Relaxed structures from a DFT study of Si (Fd-3m); under a constant hydrostatic pressure of 4 GPa, in shear on (111) along [11-2]

They can include metastable forms, forms that only their symmetry keeps from distorting, and reference structures, such as a clean host or a free molecule. Many lattices were held, and may come from another functional.

The crystal (Si), relaxed in r2SCAN with the lattice free, under a hydrostatic pressure of 4 GPa:
{"group": "Fd-3m", "origin": 2, "cell": {"a": 5.372}, "sites": [["Si", "8a", 0.125, 0.125, 0.125]]}

The crystal (Si), relaxed in r2SCAN with its shear strain held at 1.4% and its other strains free, under a hydrostatic pressure of 4 GPa:
{"group": "C2/m", "cell": {"a": 6.55, "b": 3.804, "c": 3.822, "beta": 125.52}, "sites": [["Si", "4i", 0.1247, 0.5, 0.8744]]}

The crystal (Si), relaxed in r2SCAN with its shear strain held at 3.5% and its other strains free, under a hydrostatic pressure of 4 GPa:
{"group": "C2/m", "cell": {"a": 6.508, "b": 3.812, "c": 3.857, "beta": 125.94}, "sites": [["Si", "4i", 0.1241, 0.5, 0.8735]]}

The crystal (Si), relaxed in r2SCAN with its shear strain held at 7% and its other strains free, under a hydrostatic pressure of 4 GPa:
{"group": "C2/m", "cell": {"a": 6.446, "b": 3.826, "c": 3.917, "beta": 126.75}, "sites": [["Si", "4i", 0.1232, 0.5, 0.8722]]}

The crystal (Si), relaxed in r2SCAN with its shear strain held at 10.5% and its other strains free, under a hydrostatic pressure of 4 GPa:
{"group": "C2/m", "cell": {"a": 6.39, "b": 3.841, "c": 3.977, "beta": 127.68}, "sites": [["Si", "4i", 0.1222, 0.5, 0.8709]]}

The crystal (Si), relaxed in r2SCAN with its shear strain held at 14% and its other strains free, under a hydrostatic pressure of 4 GPa:
{"group": "C2/m", "cell": {"a": 6.341, "b": 3.855, "c": 4.036, "beta": 128.68}, "sites": [["Si", "4i", 0.1209, 0.5, 0.8696]]}

The crystal (Si), relaxed in r2SCAN with its shear strain held at 17.5% and its other strains free, under a hydrostatic pressure of 4 GPa:
{"group": "C2/m", "cell": {"a": 6.296, "b": 3.868, "c": 4.095, "beta": 129.76}, "sites": [["Si", "4i", 0.1194, 0.5, 0.8681]]}

The crystal (Si), relaxed in r2SCAN with its shear strain held at 21% and its other strains free, under a hydrostatic pressure of 4 GPa:
{"group": "C2/m", "cell": {"a": 6.255, "b": 3.882, "c": 4.153, "beta": 130.88}, "sites": [["Si", "4i", 0.1178, 0.5, 0.8666]]}

The crystal (Si), relaxed in r2SCAN with its shear strain held at 24.5% and its other strains free, under a hydrostatic pressure of 4 GPa:
{"group": "C2/m", "cell": {"a": 6.218, "b": 3.897, "c": 4.21, "beta": 132.06}, "sites": [["Si", "4i", 0.116, 0.5, 0.8651]]}

The crystal (Si), relaxed in r2SCAN with its shear strain held at 28% and its other strains free, under a hydrostatic pressure of 4 GPa:
{"group": "C2/m", "cell": {"a": 6.184, "b": 3.909, "c": 4.265, "beta": 133.24}, "sites": [["Si", "4i", 0.114, 0.5, 0.8633]]}

The crystal (Si), relaxed in r2SCAN with its shear strain held at 38.5% and its other strains free, under a hydrostatic pressure of 4 GPa:
{"group": "C2/m", "cell": {"a": 6.064, "b": 3.937, "c": 4.175, "beta": 133.03}, "sites": [["Si", "4i", 0.2491, 0, 0.3545]]}

The crystal (Si), relaxed in r2SCAN with its shear strain held at 42% and its other strains free, under a hydrostatic pressure of 4 GPa:
{"group": "C2/m", "cell": {"a": 6.015, "b": 3.946, "c": 4.066, "beta": 131.75}, "sites": [["Si", "4i", 0.2486, 0, 0.3503]]}

The crystal (Si), relaxed in r2SCAN with its shear strain held at 31.5% and its other strains free, under a hydrostatic pressure of 4 GPa:
{"group": "C2/m", "cell": {"a": 6.156, "b": 3.921, "c": 4.321, "beta": 134.47}, "sites": [["Si", "4i", 0.1115, 0.5, 0.8613]]}

The crystal (Si), relaxed in r2SCAN with its shear strain held at 35% and its other strains free, under a hydrostatic pressure of 4 GPa:
{"group": "C2/m", "cell": {"a": 6.115, "b": 3.93, "c": 4.283, "beta": 134.3}, "sites": [["Si", "4i", 0.2497, 0, 0.3583]]}

The crystal (Si), relaxed in PBEsol with the lattice free, under a hydrostatic pressure of 4 GPa:
{"group": "Fd-3m", "origin": 2, "cell": {"a": 5.365}, "sites": [["Si", "8a", 0.125, 0.125, 0.125]]}

The crystal (Si), relaxed in PBEsol with its shear strain held at 1.4% and its other strains free, under a hydrostatic pressure of 4 GPa:
{"group": "C2/m", "cell": {"a": 6.542, "b": 3.799, "c": 3.817, "beta": 125.52}, "sites": [["Si", "4i", 0.1246, 0.5, 0.8743]]}

The crystal (Si), relaxed in PBEsol with its shear strain held at 3.5% and its other strains free, under a hydrostatic pressure of 4 GPa:
{"group": "C2/m", "cell": {"a": 6.5, "b": 3.808, "c": 3.852, "beta": 125.95}, "sites": [["Si", "4i", 0.1241, 0.5, 0.8734]]}

The crystal (Si), relaxed in PBEsol with its shear strain held at 7% and its other strains free, under a hydrostatic pressure of 4 GPa:
{"group": "C2/m", "cell": {"a": 6.437, "b": 3.822, "c": 3.911, "beta": 126.77}, "sites": [["Si", "4i", 0.123, 0.5, 0.8719]]}

The crystal (Si), relaxed in PBEsol with its shear strain held at 10.5% and its other strains free, under a hydrostatic pressure of 4 GPa:
{"group": "C2/m", "cell": {"a": 6.381, "b": 3.836, "c": 3.97, "beta": 127.71}, "sites": [["Si", "4i", 0.1218, 0.5, 0.8705]]}

The crystal (Si), relaxed in PBEsol with its shear strain held at 14% and its other strains free, under a hydrostatic pressure of 4 GPa:
{"group": "C2/m", "cell": {"a": 6.331, "b": 3.848, "c": 4.029, "beta": 128.73}, "sites": [["Si", "4i", 0.1203, 0.5, 0.8688]]}

The crystal (Si), relaxed in PBEsol with its shear strain held at 17.5% and its other strains free, under a hydrostatic pressure of 4 GPa:
{"group": "C2/m", "cell": {"a": 6.285, "b": 3.861, "c": 4.087, "beta": 129.81}, "sites": [["Si", "4i", 0.1186, 0.5, 0.8672]]}

The crystal (Si), relaxed in PBEsol with its shear strain held at 21% and its other strains free, under a hydrostatic pressure of 4 GPa:
{"group": "C2/m", "cell": {"a": 6.241, "b": 3.874, "c": 4.143, "beta": 130.93}, "sites": [["Si", "4i", 0.1168, 0.5, 0.8655]]}

The crystal (Si), relaxed in PBEsol with its shear strain held at 28% and its other strains free, under a hydrostatic pressure of 4 GPa:
{"group": "C2/m", "cell": {"a": 6.167, "b": 3.895, "c": 4.254, "beta": 133.29}, "sites": [["Si", "4i", 0.112, 0.5, 0.8614]]}

The crystal (Si), relaxed in PBEsol with its shear strain held at 31.5% and its other strains free, under a hydrostatic pressure of 4 GPa:
{"group": "C2/m", "cell": {"a": 6.137, "b": 3.901, "c": 4.309, "beta": 134.49}, "sites": [["Si", "4i", 0.1089, 0.5, 0.8587]]}

The crystal (Si), relaxed in PBEsol with its shear strain held at 24.5% and its other strains free, under a hydrostatic pressure of 4 GPa:
{"group": "C2/m", "cell": {"a": 6.202, "b": 3.885, "c": 4.199, "beta": 132.09}, "sites": [["Si", "4i", 0.1146, 0.5, 0.8635]]}

The crystal (Si), relaxed in RPBE with the lattice free, under a hydrostatic pressure of 4 GPa:
{"group": "Fd-3m", "origin": 2, "cell": {"a": 5.42}, "sites": [["Si", "8a", 0.125, 0.125, 0.125]]}

The crystal (Si), relaxed in RPBE with its shear strain held at 1.4% and its other strains free, under a hydrostatic pressure of 4 GPa:
{"group": "C2/m", "cell": {"a": 6.609, "b": 3.838, "c": 3.856, "beta": 125.52}, "sites": [["Si", "4i", 0.1247, 0.5, 0.8744]]}

The crystal (Si), relaxed in RPBE with its shear strain held at 3.5% and its other strains free, under a hydrostatic pressure of 4 GPa:
{"group": "C2/m", "cell": {"a": 6.567, "b": 3.846, "c": 3.892, "beta": 125.94}, "sites": [["Si", "4i", 0.1241, 0.5, 0.8735]]}

The crystal (Si), relaxed in RPBE with its shear strain held at 7% and its other strains free, under a hydrostatic pressure of 4 GPa:
{"group": "C2/m", "cell": {"a": 6.503, "b": 3.861, "c": 3.952, "beta": 126.75}, "sites": [["Si", "4i", 0.1232, 0.5, 0.8722]]}

The crystal (Si), relaxed in RPBE with its shear strain held at 10.5% and its other strains free, under a hydrostatic pressure of 4 GPa:
{"group": "C2/m", "cell": {"a": 6.447, "b": 3.875, "c": 4.012, "beta": 127.68}, "sites": [["Si", "4i", 0.1222, 0.5, 0.8709]]}

The crystal (Si), relaxed in RPBE with its shear strain held at 14% and its other strains free, under a hydrostatic pressure of 4 GPa:
{"group": "C2/m", "cell": {"a": 6.395, "b": 3.889, "c": 4.071, "beta": 128.69}, "sites": [["Si", "4i", 0.1209, 0.5, 0.8695]]}

The crystal (Si), relaxed in RPBE with its shear strain held at 17.5% and its other strains free, under a hydrostatic pressure of 4 GPa:
{"group": "C2/m", "cell": {"a": 6.349, "b": 3.903, "c": 4.13, "beta": 129.76}, "sites": [["Si", "4i", 0.1194, 0.5, 0.868]]}

The crystal (Si), relaxed in RPBE with its shear strain held at 21% and its other strains free, under a hydrostatic pressure of 4 GPa:
{"group": "C2/m", "cell": {"a": 6.307, "b": 3.916, "c": 4.187, "beta": 130.9}, "sites": [["Si", "4i", 0.1176, 0.5, 0.8664]]}

The crystal (Si), relaxed in RPBE with its shear strain held at 24.5% and its other strains free, under a hydrostatic pressure of 4 GPa:
{"group": "C2/m", "cell": {"a": 6.265, "b": 3.931, "c": 4.242, "beta": 132.07}, "sites": [["Si", "4i", 0.1158, 0.5, 0.8648]]}

The crystal (Si), relaxed in RPBE with its shear strain held at 31.5% and its other strains free, under a hydrostatic pressure of 4 GPa:
{"group": "C2/m", "cell": {"a": 6.199, "b": 3.953, "c": 4.352, "beta": 134.5}, "sites": [["Si", "4i", 0.111, 0.5, 0.8608]]}

The crystal (Si), relaxed in RPBE with its shear strain held at 28% and its other strains free, under a hydrostatic pressure of 4 GPa:
{"group": "C2/m", "cell": {"a": 6.231, "b": 3.942, "c": 4.298, "beta": 133.26}, "sites": [["Si", "4i", 0.1135, 0.5, 0.8629]]}
